Relaxed point defects in Ge (Fd-3m)

Each is one defect in a periodic cell, named by the atoms that it adds and removes. Nearby atoms may have rearranged, and its site needn't be the most stable one. Unless it was free, the lattice is the bulk crystal's, which may come from another functional.

Mo in place of one Ge atom (Ge53Mo, charge -4), relaxed in HSE06:
54
Lattice="8.5096 -8.5096 0 8.5096 0 8.5096 0 -8.5096 8.5096" pbc="T T T"
Ge 8.151 -6.384 1.766
Ge 2.111 -0.363 1.768
Ge 4.864 -3.646 2.259
Ge 9.386 -10.485 3.433
Ge 6.534 -7.629 3.43
Ge 3.467 -5.046 3.759
Ge 7.847 -9.169 4.835
Ge 10.635 -6.383 4.949
Ge 4.857 -6.611 5.119
Ge 1.902 -3.655 5.118
Ge 7.699 -3.628 5.068
Ge 4.882 -0.813 5.069
Ge 6.43 -10.582 6.322
Ge 9.212 -7.808 6.398
Ge 12 -10.79 6.498
Ge 6.231 -5.02 6.496
Ge 8.923 -13.806 6.742
Ge 3.207 -8.095 6.746
Ge 2.936 -5.575 7.05
Ge 7.681 -12.016 7.844
Ge 10.632 -9.234 7.827
Ge 7.78 -6.393 7.828
Ge 13.495 -6.375 7.796
Ge 10.642 -3.53 7.798
Ge 4.995 -9.339 7.851
Ge 4.855 -3.658 8.081
Mo 1.48 -7.028 8.472
Ge 15.036 -10.492 9.04
Ge 12.071 -7.799 9.248
Ge 9.215 -4.952 9.248
Ge 6.352 -13.473 9.322
Ge 3.537 -10.671 9.327
Ge 9.198 -10.66 9.266
Ge 6.356 -7.825 9.27
Ge 11.601 -13.927 9.612
Ge 13.621 -9.169 10.597
Ge 7.849 -3.4 10.595
Ge 7.749 -9.271 10.691
Ge 10.634 -6.385 10.674
Ge 10.6 -12.031 10.77
Ge 4.982 -6.425 10.776
Ge 14.937 -13.386 12.004
Ge 12.143 -10.589 12.007
Ge 12.034 -16.425 12.106
Ge 9.111 -13.488 12.102
Ge 6.321 -10.699 12.139
Ge 9.191 -7.828 12.084
Ge 10.626 -9.312 13.434
Ge 7.708 -6.389 13.431
Ge 13.487 -12.041 13.464
Ge 14.881 -16.374 14.895
Ge 12.057 -13.472 14.896
Ge 9.153 -10.651 14.899
Ge 8.19 -8.83 16.283

Mo in place of one Ge atom (Ge53Mo, charge -3, atomic moments summing to 0.9 μB), loosely relaxed in HSE06:
54
Lattice="8.5096 -8.5096 0 8.5096 0 8.5096 0 -8.5096 8.5096" pbc="T T T"
Ge 8.138 -6.408 1.812
Ge 2.092 -0.378 1.812
Ge 4.88 -3.632 2.237
Ge 9.348 -10.479 3.432
Ge 6.541 -7.667 3.429
Ge 3.48 -5.036 3.728
Ge 7.834 -9.18 4.867
Ge 10.628 -6.394 4.957
Ge 4.915 -6.57 5.059
Ge 1.948 -3.597 5.056
Ge 7.702 -3.616 5.074
Ge 4.892 -0.808 5.078
Ge 6.415 -10.599 6.336
Ge 9.207 -7.811 6.408
Ge 11.999 -10.777 6.502
Ge 6.245 -5.023 6.497
Ge 8.979 -13.631 6.606
Ge 3.379 -8.046 6.609
Ge 2.889 -5.627 7.026
Ge 10.625 -9.234 7.834
Ge 7.781 -6.398 7.836
Ge 13.481 -6.381 7.807
Ge 10.639 -3.542 7.808
Ge 8.129 -0.382 7.821
Ge 7.677 -12.007 7.862
Ge 5.004 -9.345 7.866
Ge 4.84 -3.675 8.06
Mo 1.426 -7.083 8.501
Ge 15.002 -10.525 9.068
Ge 6.361 -13.496 9.317
Ge 3.518 -10.664 9.322
Ge 9.19 -10.645 9.277
Ge 6.364 -7.828 9.28
Ge 12.064 -7.807 9.256
Ge 9.211 -4.958 9.256
Ge 11.655 -13.863 9.561
Ge 13.599 -9.182 10.609
Ge 7.837 -3.422 10.606
Ge 7.754 -9.262 10.716
Ge 10.632 -6.388 10.676
Ge 10.578 -12.038 10.764
Ge 4.968 -6.439 10.766
Ge 14.921 -13.399 12.011
Ge 12.128 -10.605 12.012
Ge 12.031 -16.423 12.113
Ge 9.113 -13.495 12.113
Ge 6.319 -10.697 12.144
Ge 9.202 -7.817 12.102
Ge 7.711 -6.388 13.449
Ge 13.477 -12.05 13.469
Ge 10.627 -9.31 13.45
Ge 14.885 -16.363 14.917
Ge 12.049 -13.482 14.898
Ge 9.165 -10.648 14.921

V in place of one Ge atom (Ge53V, charge +1, atomic moments summing to 3.2 μB), loosely relaxed in r2SCAN:
54
Lattice="8.5096 -8.5096 0 8.5096 0 8.5096 0 -8.5096 8.5096" pbc="T T T"
Ge 7.627 -6.206 2.234
Ge 4.962 -3.543 2.157
Ge 2.272 -0.852 2.197
Ge 9.219 -10.684 3.543
Ge 3.534 -4.974 3.545
Ge 6.328 -7.81 3.551
Ge 7.813 -9.212 4.93
Ge 10.638 -6.397 4.929
Ge 4.924 -6.39 4.999
Ge 2.12 -3.58 4.997
Ge 7.809 -3.511 4.995
Ge 5.005 -0.702 4.996
Ge 6.389 -10.632 6.326
Ge 9.231 -13.513 6.405
Ge 12.06 -10.637 6.36
Ge 3.504 -7.794 6.406
Ge 9.221 -7.799 6.354
Ge 6.382 -4.963 6.361
Ge 7.812 -12.035 7.765
Ge 4.982 -9.215 7.767
Ge 10.64 -9.217 7.782
Ge 7.803 -6.383 7.783
Ge 13.457 -6.387 7.767
Ge 10.635 -3.564 7.767
Ge 4.965 -3.547 7.783
Ge 2.005 -6.505 7.89
Ge 7.918 -0.594 7.881
Ge 12.033 -13.499 9.126
Ge 6.341 -13.425 9.148
Ge 14.917 -10.615 9.128
Ge 3.586 -10.676 9.153
Ge 9.216 -10.629 9.195
Ge 6.386 -7.805 9.194
Ge 12.051 -7.792 9.197
Ge 9.224 -4.966 9.196
V 9.193 -16.3 9.588
Ge 10.66 -12.057 10.594
Ge 7.805 -9.213 10.635
Ge 13.482 -9.234 10.596
Ge 4.958 -6.367 10.601
Ge 10.632 -6.385 10.636
Ge 7.787 -3.539 10.601
Ge 14.899 -13.478 12.012
Ge 12.055 -10.629 12.013
Ge 12.109 -16.312 12.051
Ge 9.242 -13.421 12.056
Ge 6.396 -10.625 12.053
Ge 9.219 -7.799 12.051
Ge 13.475 -12.056 13.437
Ge 10.646 -9.226 13.471
Ge 7.794 -6.373 13.474
Ge 12.052 -13.477 14.838
Ge 14.931 -16.315 14.914
Ge 9.216 -10.599 14.914

V in place of one Ge atom (Ge53V, charge -1, atomic moments summing to 1.8 μB), relaxed in r2SCAN:
54
Lattice="8.5096 -8.5096 0 8.5096 0 8.5096 0 -8.5096 8.5096" pbc="T T T"
Ge 4.965 -3.546 2.121
Ge 7.774 -6.346 2.152
Ge 2.162 -0.741 2.153
Ge 3.545 -4.963 3.549
Ge 9.231 -10.649 3.556
Ge 6.369 -7.783 3.556
Ge 7.803 -9.214 4.948
Ge 4.948 -6.391 4.97
Ge 10.637 -6.383 4.951
Ge 2.118 -3.56 4.972
Ge 7.81 -3.532 4.969
Ge 4.978 -0.699 4.968
Ge 9.233 -13.482 6.389
Ge 6.384 -10.634 6.372
Ge 12.057 -10.636 6.375
Ge 3.536 -7.782 6.388
Ge 9.219 -7.798 6.383
Ge 6.382 -4.963 6.375
Ge 7.8 -12.058 7.784
Ge 4.959 -9.218 7.783
Ge 10.639 -9.219 7.793
Ge 2.074 -6.434 7.816
Ge 7.798 -6.38 7.794
Ge 13.479 -6.382 7.785
Ge 4.963 -3.546 7.787
Ge 10.638 -3.541 7.786
Ge 7.848 -0.663 7.803
Ge 6.377 -13.466 9.219
Ge 12.043 -13.482 9.163
Ge 3.554 -10.644 9.219
Ge 9.217 -10.641 9.219
Ge 14.903 -10.627 9.162
Ge 6.376 -7.801 9.219
Ge 12.062 -7.797 9.218
Ge 9.222 -4.958 9.219
V 9.21 -16.322 9.339
Ge 10.646 -12.066 10.616
Ge 7.802 -9.215 10.63
Ge 13.493 -9.221 10.613
Ge 4.948 -6.373 10.614
Ge 10.635 -6.384 10.63
Ge 7.797 -3.529 10.615
Ge 14.893 -13.471 12.033
Ge 12.061 -10.633 12.034
Ge 12.071 -16.319 12.064
Ge 9.214 -13.458 12.064
Ge 6.385 -10.635 12.059
Ge 9.219 -7.799 12.064
Ge 13.475 -12.054 13.45
Ge 10.648 -9.224 13.466
Ge 7.794 -6.372 13.466
Ge 14.9 -16.321 14.894
Ge 12.058 -13.472 14.883
Ge 9.21 -10.63 14.894

V in place of one Ge atom (Ge53V, charge -3, atomic moments summing to 1.8 μB), loosely relaxed in r2SCAN:
54
Lattice="8.5096 -8.5096 0 8.5096 0 8.5096 0 -8.5096 8.5096" pbc="T T T"
Ge 4.971 -3.537 1.958
Ge 8.029 -6.618 2.093
Ge 1.891 -0.475 2.093
Ge 9.242 -10.579 3.543
Ge 6.44 -7.781 3.542
Ge 3.595 -4.916 3.505
Ge 4.992 -6.37 4.896
Ge 7.794 -3.555 4.924
Ge 2.138 -3.525 4.9
Ge 4.944 -0.716 4.92
Ge 7.77 -9.25 4.992
Ge 10.659 -6.358 5.002
Ge 3.599 -7.742 6.348
Ge 9.277 -13.429 6.356
Ge 6.366 -10.656 6.449
Ge 12.056 -10.648 6.381
Ge 9.213 -7.806 6.398
Ge 6.373 -4.962 6.379
Ge 2.227 -6.296 7.74
Ge 7.795 -12.112 7.816
Ge 4.912 -9.222 7.812
Ge 10.638 -9.229 7.811
Ge 7.792 -6.38 7.811
Ge 13.52 -6.381 7.808
Ge 4.959 -3.552 7.809
Ge 10.64 -3.495 7.815
Ge 7.751 -0.748 7.815
V 9.252 -16.273 8.956
Ge 12.076 -13.453 9.214
Ge 9.212 -10.659 9.235
Ge 14.869 -10.66 9.199
Ge 6.361 -7.805 9.234
Ge 12.073 -7.801 9.229
Ge 9.22 -4.946 9.23
Ge 6.495 -13.603 9.321
Ge 3.421 -10.517 9.322
Ge 7.791 -9.227 10.648
Ge 13.501 -9.22 10.649
Ge 10.647 -6.374 10.643
Ge 7.801 -3.517 10.649
Ge 10.627 -12.085 10.659
Ge 4.935 -6.389 10.658
Ge 6.337 -10.679 12.028
Ge 11.994 -16.331 12.065
Ge 9.192 -13.533 12.066
Ge 14.897 -13.477 12.067
Ge 12.05 -10.634 12.067
Ge 9.22 -7.798 12.071
Ge 13.472 -12.057 13.487
Ge 10.638 -9.215 13.502
Ge 7.803 -6.383 13.504
Ge 14.864 -16.364 14.882
Ge 9.168 -10.657 14.888
Ge 12.067 -13.458 14.955

V in place of one Ge atom (Ge53V, charge -2, atomic moments summing to 2.3 μB), relaxed in r2SCAN:
54
Lattice="8.5096 -8.5096 0 8.5096 0 8.5096 0 -8.5096 8.5096" pbc="T T T"
Ge 7.84 -6.438 2.081
Ge 4.962 -3.546 2.105
Ge 2.071 -0.667 2.079
Ge 9.252 -10.623 3.533
Ge 6.393 -7.764 3.534
Ge 3.55 -4.958 3.557
Ge 7.798 -9.219 4.927
Ge 10.637 -6.383 4.935
Ge 4.963 -6.392 4.955
Ge 2.114 -3.546 4.955
Ge 7.816 -3.543 4.962
Ge 4.966 -0.695 4.962
Ge 9.259 -13.464 6.391
Ge 6.391 -10.627 6.378
Ge 12.061 -10.647 6.379
Ge 3.558 -7.759 6.39
Ge 9.216 -7.802 6.372
Ge 6.373 -4.959 6.38
Ge 7.798 -12.065 7.79
Ge 4.953 -9.222 7.79
Ge 10.638 -9.221 7.792
Ge 7.798 -6.382 7.793
Ge 13.483 -6.379 7.79
Ge 2.171 -6.344 7.805
Ge 4.961 -3.549 7.805
Ge 10.639 -3.536 7.79
Ge 7.794 -0.712 7.855
V 9.244 -16.282 9.146
Ge 6.397 -13.489 9.241
Ge 12.073 -13.457 9.199
Ge 14.877 -10.651 9.188
Ge 3.528 -10.622 9.241
Ge 9.219 -10.643 9.225
Ge 6.375 -7.802 9.225
Ge 12.064 -7.801 9.224
Ge 9.217 -4.955 9.225
Ge 10.637 -12.072 10.637
Ge 7.801 -9.218 10.642
Ge 13.495 -9.223 10.632
Ge 4.946 -6.383 10.637
Ge 10.637 -6.383 10.638
Ge 7.795 -3.525 10.633
Ge 12.037 -16.348 12.044
Ge 9.183 -13.493 12.042
Ge 14.898 -13.479 12.055
Ge 6.376 -10.644 12.066
Ge 12.05 -10.629 12.055
Ge 9.22 -7.799 12.08
Ge 13.474 -12.054 13.465
Ge 10.641 -9.22 13.5
Ge 7.798 -6.38 13.499
Ge 14.894 -16.348 14.914
Ge 12.049 -13.48 14.888
Ge 9.182 -10.633 14.915

V in place of one Ge atom (Ge53V, charge -1, atomic moments summing to 1.9 μB), relaxed in HSE06:
54
Lattice="8.5096 -8.5096 0 8.5096 0 8.5096 0 -8.5096 8.5096" pbc="T T T"
Ge 4.964 -3.545 2.111
Ge 7.768 -6.341 2.154
Ge 2.168 -0.746 2.155
Ge 9.234 -10.648 3.555
Ge 6.371 -7.782 3.555
Ge 3.547 -4.962 3.552
Ge 7.801 -9.216 4.946
Ge 10.638 -6.382 4.949
Ge 4.95 -6.397 4.97
Ge 2.113 -3.56 4.971
Ge 7.816 -3.531 4.97
Ge 4.978 -0.693 4.968
Ge 9.241 -13.487 6.393
Ge 6.384 -10.633 6.375
Ge 12.059 -10.638 6.374
Ge 3.531 -7.775 6.392
Ge 9.22 -7.8 6.379
Ge 6.379 -4.96 6.374
Ge 7.805 -12.059 7.781
Ge 4.958 -9.213 7.78
Ge 10.639 -9.22 7.792
Ge 2.077 -6.431 7.815
Ge 7.799 -6.379 7.79
Ge 13.479 -6.384 7.782
Ge 4.962 -3.546 7.793
Ge 10.636 -3.543 7.782
Ge 7.842 -0.668 7.799
Ge 6.379 -13.468 9.214
Ge 12.042 -13.487 9.158
Ge 3.552 -10.641 9.213
Ge 9.219 -10.643 9.222
Ge 14.904 -10.624 9.158
Ge 6.374 -7.798 9.219
Ge 12.064 -7.8 9.22
Ge 9.218 -4.956 9.221
V 9.208 -16.323 9.34
Ge 10.649 -12.073 10.614
Ge 7.802 -9.214 10.63
Ge 13.497 -9.225 10.615
Ge 4.945 -6.371 10.615
Ge 10.637 -6.383 10.63
Ge 7.792 -3.523 10.615
Ge 14.895 -13.473 12.036
Ge 12.056 -10.631 12.035
Ge 12.069 -16.32 12.064
Ge 9.212 -13.459 12.064
Ge 6.383 -10.638 12.061
Ge 9.22 -7.799 12.068
Ge 13.476 -12.052 13.448
Ge 10.649 -9.223 13.471
Ge 7.795 -6.371 13.472
Ge 14.904 -16.325 14.897
Ge 12.059 -13.472 14.882
Ge 9.207 -10.625 14.898

V in place of one Ge atom (Ge53V, charge -2, atomic moments summing to 2.4 μB), relaxed in HSE06:
54
Lattice="8.5096 -8.5096 0 8.5096 0 8.5096 0 -8.5096 8.5096" pbc="T T T"
Ge 7.838 -6.43 2.084
Ge 4.965 -3.544 2.1
Ge 2.078 -0.67 2.083
Ge 9.256 -10.62 3.533
Ge 6.398 -7.761 3.533
Ge 3.552 -4.955 3.558
Ge 7.799 -9.22 4.93
Ge 10.638 -6.382 4.935
Ge 4.965 -6.401 4.952
Ge 2.108 -3.544 4.954
Ge 7.821 -3.543 4.96
Ge 4.965 -0.688 4.959
Ge 9.263 -13.464 6.392
Ge 6.388 -10.63 6.38
Ge 12.064 -10.647 6.377
Ge 3.557 -7.756 6.39
Ge 9.218 -7.801 6.373
Ge 6.371 -4.957 6.376
Ge 7.798 -12.068 7.79
Ge 4.951 -9.221 7.79
Ge 10.639 -9.223 7.792
Ge 7.796 -6.381 7.791
Ge 13.485 -6.38 7.787
Ge 2.18 -6.336 7.796
Ge 4.964 -3.546 7.812
Ge 10.639 -3.534 7.787
Ge 7.784 -0.722 7.842
V 9.242 -16.284 9.137
Ge 6.395 -13.49 9.245
Ge 12.074 -13.456 9.2
Ge 3.528 -10.623 9.245
Ge 9.219 -10.646 9.226
Ge 14.879 -10.649 9.191
Ge 6.373 -7.8 9.226
Ge 12.064 -7.8 9.223
Ge 9.218 -4.955 9.223
Ge 10.636 -12.075 10.64
Ge 7.8 -9.219 10.642
Ge 13.495 -9.219 10.634
Ge 4.944 -6.384 10.64
Ge 10.636 -6.382 10.639
Ge 7.799 -3.525 10.634
Ge 12.035 -16.351 12.045
Ge 9.179 -13.494 12.046
Ge 14.903 -13.483 12.054
Ge 6.375 -10.644 12.07
Ge 12.047 -10.625 12.055
Ge 9.219 -7.799 12.082
Ge 13.473 -12.056 13.46
Ge 10.638 -9.221 13.504
Ge 7.798 -6.381 13.505
Ge 14.892 -16.353 14.914
Ge 12.049 -13.48 14.889
Ge 9.176 -10.635 14.915

V in place of one Ge atom (Ge53V, atomic moments summing to 2.6 μB), relaxed in HSE06:
54
Lattice="8.5096 -8.5096 0 8.5096 0 8.5096 0 -8.5096 8.5096" pbc="T T T"
Ge 4.965 -3.545 2.146
Ge 7.709 -6.279 2.184
Ge 2.228 -0.808 2.188
Ge 6.355 -7.789 3.548
Ge 3.533 -4.973 3.539
Ge 9.223 -10.666 3.55
Ge 7.803 -9.214 4.947
Ge 10.638 -6.382 4.95
Ge 4.942 -6.384 4.983
Ge 2.124 -3.569 4.987
Ge 7.805 -3.524 4.985
Ge 4.985 -0.707 4.984
Ge 9.232 -13.495 6.389
Ge 6.383 -10.633 6.356
Ge 12.057 -10.639 6.372
Ge 3.524 -7.78 6.39
Ge 9.22 -7.799 6.368
Ge 6.38 -4.961 6.372
Ge 7.808 -12.045 7.773
Ge 4.97 -9.21 7.774
Ge 10.638 -9.216 7.791
Ge 2.063 -6.443 7.843
Ge 7.801 -6.383 7.79
Ge 13.469 -6.386 7.776
Ge 10.633 -3.552 7.777
Ge 4.961 -3.548 7.797
Ge 7.855 -0.656 7.83
Ge 12.041 -13.485 9.158
Ge 6.357 -13.442 9.176
Ge 3.576 -10.664 9.176
Ge 9.22 -10.637 9.208
Ge 14.902 -10.629 9.156
Ge 6.379 -7.798 9.209
Ge 12.06 -7.799 9.209
Ge 9.219 -4.962 9.208
V 9.21 -16.324 9.432
Ge 10.65 -12.058 10.612
Ge 7.809 -9.21 10.624
Ge 13.485 -9.226 10.611
Ge 4.956 -6.369 10.612
Ge 10.63 -6.39 10.624
Ge 7.792 -3.538 10.611
Ge 14.893 -13.472 12.032
Ge 6.396 -10.625 12.05
Ge 12.059 -10.632 12.031
Ge 12.085 -16.313 12.059
Ge 9.221 -13.443 12.059
Ge 9.219 -7.799 12.059
Ge 13.475 -12.052 13.445
Ge 10.648 -9.221 13.467
Ge 7.794 -6.373 13.466
Ge 14.912 -16.321 14.894
Ge 12.059 -13.471 14.867
Ge 9.212 -10.617 14.894

V in place of one Ge atom (Ge53V, charge +1), relaxed in HSE06:
54
Lattice="8.5096 -8.5096 0 8.5096 0 8.5096 0 -8.5096 8.5096" pbc="T T T"
Ge 4.964 -3.547 2.145
Ge 7.748 -6.301 2.174
Ge 2.209 -0.765 2.176
Ge 3.535 -4.971 3.547
Ge 9.196 -10.655 3.556
Ge 6.36 -7.816 3.557
Ge 7.804 -9.211 4.964
Ge 4.943 -6.376 4.977
Ge 10.643 -6.38 4.973
Ge 2.133 -3.563 4.978
Ge 7.791 -3.535 4.972
Ge 4.979 -0.717 4.975
Ge 9.191 -13.482 6.384
Ge 6.38 -10.633 6.37
Ge 12.048 -10.63 6.383
Ge 3.529 -7.818 6.385
Ge 9.222 -7.797 6.386
Ge 6.387 -4.972 6.383
Ge 7.809 -12.032 7.784
Ge 4.98 -9.206 7.783
Ge 10.637 -9.214 7.795
Ge 2.04 -6.458 7.821
Ge 7.804 -6.383 7.795
Ge 13.462 -6.388 7.788
Ge 4.954 -3.556 7.768
Ge 10.634 -3.561 7.788
Ge 7.857 -0.661 7.78
Ge 12.036 -13.492 9.183
Ge 6.367 -13.449 9.168
Ge 3.571 -10.654 9.169
Ge 9.225 -10.633 9.222
Ge 14.899 -10.633 9.176
Ge 6.384 -7.795 9.222
Ge 12.056 -7.801 9.222
Ge 9.217 -4.963 9.222
V 9.191 -16.341 9.37
Ge 10.653 -12.055 10.609
Ge 7.808 -9.211 10.625
Ge 13.483 -9.228 10.607
Ge 4.963 -6.366 10.61
Ge 10.633 -6.385 10.625
Ge 7.79 -3.539 10.609
Ge 14.89 -13.465 12.038
Ge 12.064 -10.637 12.036
Ge 12.087 -16.28 12.072
Ge 9.256 -13.447 12.07
Ge 6.393 -10.627 12.052
Ge 9.221 -7.799 12.056
Ge 13.479 -12.048 13.449
Ge 10.646 -9.223 13.447
Ge 7.796 -6.374 13.446
Ge 14.9 -16.286 14.884
Ge 12.071 -13.462 14.882
Ge 9.248 -10.637 14.881

V in place of one Ge atom (Ge53V, charge -3, atomic moments summing to 2 μB), relaxed in HSE06:
54
Lattice="8.5096 -8.5096 0 8.5096 0 8.5096 0 -8.5096 8.5096" pbc="T T T"
Ge 7.88 -6.456 2.077
Ge 4.969 -3.542 2.07
Ge 2.052 -0.633 2.076
Ge 9.256 -10.605 3.531
Ge 6.417 -7.763 3.53
Ge 3.561 -4.95 3.545
Ge 7.802 -9.217 4.941
Ge 4.976 -6.398 4.929
Ge 10.639 -6.379 4.948
Ge 2.113 -3.537 4.93
Ge 7.816 -3.549 4.942
Ge 4.957 -0.691 4.94
Ge 9.272 -13.454 6.377
Ge 6.389 -10.632 6.392
Ge 12.06 -10.65 6.382
Ge 3.571 -7.75 6.376
Ge 9.217 -7.802 6.395
Ge 6.369 -4.959 6.383
Ge 7.809 -12.07 7.791
Ge 4.95 -9.213 7.792
Ge 10.641 -9.225 7.792
Ge 7.793 -6.378 7.792
Ge 13.488 -6.386 7.799
Ge 2.209 -6.309 7.767
Ge 4.96 -3.549 7.803
Ge 10.631 -3.531 7.799
Ge 7.763 -0.739 7.833
V 9.251 -16.277 9.066
Ge 12.077 -13.453 9.211
Ge 14.868 -10.658 9.199
Ge 9.22 -10.649 9.237
Ge 6.37 -7.799 9.238
Ge 12.061 -7.806 9.236
Ge 9.211 -4.958 9.237
Ge 6.417 -13.506 9.253
Ge 3.513 -10.604 9.254
Ge 10.633 -12.08 10.641
Ge 7.8 -9.219 10.637
Ge 13.496 -9.219 10.643
Ge 4.939 -6.386 10.641
Ge 10.635 -6.384 10.645
Ge 7.797 -3.522 10.642
Ge 12.021 -16.35 12.057
Ge 9.179 -13.505 12.059
Ge 14.895 -13.482 12.065
Ge 6.367 -10.65 12.066
Ge 12.045 -10.632 12.065
Ge 9.214 -7.803 12.087
Ge 13.472 -12.056 13.474
Ge 10.634 -9.221 13.509
Ge 7.797 -6.384 13.509
Ge 14.879 -16.365 14.911
Ge 12.049 -13.478 14.911
Ge 9.162 -10.645 14.914

Cr in place of one Ge atom (CrGe53, charge +2, atomic moments summing to 3.4 μB), loosely relaxed in r2SCAN:
54
Lattice="8.5096 -8.5096 0 8.5096 0 8.5096 0 -8.5096 8.5096" pbc="T T T"
Ge 2.236 -0.811 2.14
Ge 4.952 -3.535 2.18
Ge 7.581 -6.164 2.273
Ge 9.234 -10.665 3.524
Ge 6.338 -7.833 3.549
Ge 3.526 -4.979 3.551
Ge 7.825 -9.222 4.939
Ge 10.65 -6.407 4.939
Ge 4.931 -6.38 5.006
Ge 2.127 -3.568 4.999
Ge 7.795 -3.522 4.997
Ge 4.991 -0.708 5
Ge 6.391 -10.636 6.329
Ge 9.224 -13.51 6.393
Ge 12.06 -10.638 6.376
Ge 3.511 -7.819 6.399
Ge 9.222 -7.798 6.357
Ge 6.384 -4.966 6.378
Ge 7.818 -12.035 7.766
Ge 4.988 -9.225 7.773
Ge 10.639 -9.216 7.786
Ge 7.81 -6.388 7.79
Ge 13.456 -6.393 7.769
Ge 10.645 -3.57 7.774
Ge 4.969 -3.55 7.799
Ge 2.042 -6.481 7.869
Ge 7.889 -0.634 7.853
Ge 6.332 -13.415 9.139
Ge 12.042 -13.502 9.154
Ge 3.587 -10.676 9.156
Ge 9.217 -10.628 9.195
Ge 14.919 -10.622 9.159
Ge 6.386 -7.803 9.192
Ge 12.05 -7.793 9.199
Ge 9.222 -4.963 9.197
Cr 9.152 -16.256 9.527
Ge 10.663 -12.051 10.592
Ge 7.807 -9.213 10.631
Ge 13.473 -9.236 10.597
Ge 4.965 -6.38 10.614
Ge 10.631 -6.387 10.632
Ge 7.8 -3.543 10.616
Ge 12.091 -16.323 12.035
Ge 14.901 -13.479 12.013
Ge 9.267 -13.434 12.048
Ge 12.057 -10.634 12.019
Ge 9.217 -7.798 12.046
Ge 6.399 -10.617 12.059
Ge 13.481 -12.06 13.44
Ge 10.646 -9.224 13.46
Ge 7.799 -6.376 13.47
Ge 12.058 -13.476 14.841
Ge 14.927 -16.304 14.901
Ge 9.242 -10.609 14.9

Cr in place of one Ge atom (CrGe53, atomic moments summing to 2 μB), relaxed in r2SCAN:
54
Lattice="8.5096 -8.5096 0 8.5096 0 8.5096 0 -8.5096 8.5096" pbc="T T T"
Ge 7.762 -6.331 2.148
Ge 4.964 -3.546 2.148
Ge 2.175 -0.748 2.146
Ge 3.537 -4.972 3.549
Ge 9.219 -10.651 3.551
Ge 6.368 -7.797 3.552
Ge 7.806 -9.212 4.953
Ge 4.946 -6.383 4.976
Ge 10.637 -6.384 4.956
Ge 2.127 -3.565 4.978
Ge 7.799 -3.529 4.977
Ge 4.981 -0.71 4.976
Ge 9.206 -13.482 6.388
Ge 6.383 -10.633 6.364
Ge 12.052 -10.633 6.379
Ge 3.533 -7.807 6.386
Ge 9.221 -7.798 6.382
Ge 6.384 -4.967 6.379
Ge 7.798 -12.044 7.788
Ge 4.971 -9.219 7.786
Ge 10.637 -9.215 7.792
Ge 2.058 -6.449 7.822
Ge 7.802 -6.382 7.792
Ge 13.469 -6.379 7.788
Ge 10.641 -3.554 7.79
Ge 4.961 -3.547 7.783
Ge 7.861 -0.651 7.808
Ge 6.366 -13.453 9.2
Ge 12.039 -13.488 9.178
Ge 3.566 -10.654 9.2
Ge 9.219 -10.634 9.217
Ge 14.906 -10.624 9.176
Ge 6.383 -7.8 9.217
Ge 12.058 -7.797 9.216
Ge 9.221 -4.963 9.218
Cr 9.206 -16.32 9.356
Ge 10.644 -12.058 10.613
Ge 7.804 -9.214 10.627
Ge 13.484 -9.22 10.612
Ge 4.958 -6.376 10.612
Ge 10.633 -6.387 10.627
Ge 7.799 -3.538 10.613
Ge 14.889 -13.466 12.033
Ge 12.064 -10.637 12.033
Ge 12.075 -16.306 12.062
Ge 9.228 -13.454 12.063
Ge 6.392 -10.628 12.057
Ge 9.219 -7.8 12.057
Ge 13.475 -12.053 13.45
Ge 10.646 -9.225 13.454
Ge 7.793 -6.373 13.454
Ge 14.902 -16.298 14.892
Ge 12.06 -13.471 14.875
Ge 9.235 -10.63 14.893

Cr in place of one Ge atom (CrGe53, charge -2, atomic moments summing to 3.1 μB), relaxed in r2SCAN:
54
Lattice="8.5096 -8.5096 0 8.5096 0 8.5096 0 -8.5096 8.5096" pbc="T T T"
Ge 4.963 -3.547 2.106
Ge 7.846 -6.418 2.162
Ge 2.101 -0.654 2.165
Ge 9.251 -10.631 3.557
Ge 6.383 -7.769 3.56
Ge 3.548 -4.96 3.555
Ge 7.799 -9.22 4.948
Ge 4.947 -6.394 4.969
Ge 10.647 -6.372 4.957
Ge 2.114 -3.563 4.969
Ge 7.807 -3.537 4.964
Ge 4.974 -0.705 4.964
Ge 9.253 -13.489 6.389
Ge 12.066 -10.653 6.382
Ge 6.383 -10.636 6.382
Ge 3.533 -7.767 6.385
Ge 9.222 -7.797 6.38
Ge 6.366 -4.952 6.383
Ge 7.802 -12.076 7.786
Ge 4.944 -9.217 7.784
Ge 10.643 -9.224 7.792
Ge 2.06 -6.457 7.823
Ge 7.796 -6.376 7.791
Ge 13.496 -6.382 7.785
Ge 4.959 -3.55 7.827
Ge 10.636 -3.52 7.789
Ge 7.847 -0.652 7.785
Ge 14.921 -10.603 9.143
Ge 6.414 -13.504 9.246
Ge 12.023 -13.508 9.151
Ge 3.517 -10.603 9.248
Ge 9.219 -10.65 9.218
Ge 6.37 -7.8 9.218
Ge 12.07 -7.798 9.217
Ge 9.219 -4.948 9.218
Cr 9.195 -16.336 9.274
Ge 10.642 -12.087 10.618
Ge 7.801 -9.218 10.627
Ge 13.515 -9.215 10.616
Ge 4.934 -6.377 10.619
Ge 10.639 -6.379 10.626
Ge 7.804 -3.5 10.614
Ge 14.898 -13.464 12.02
Ge 12.062 -10.632 12.021
Ge 12.066 -16.327 12.077
Ge 9.201 -13.47 12.071
Ge 6.38 -10.641 12.059
Ge 9.22 -7.798 12.061
Ge 13.477 -12.051 13.446
Ge 10.649 -9.228 13.467
Ge 7.792 -6.369 13.466
Ge 14.894 -16.338 14.879
Ge 12.063 -13.462 14.897
Ge 9.188 -10.631 14.884
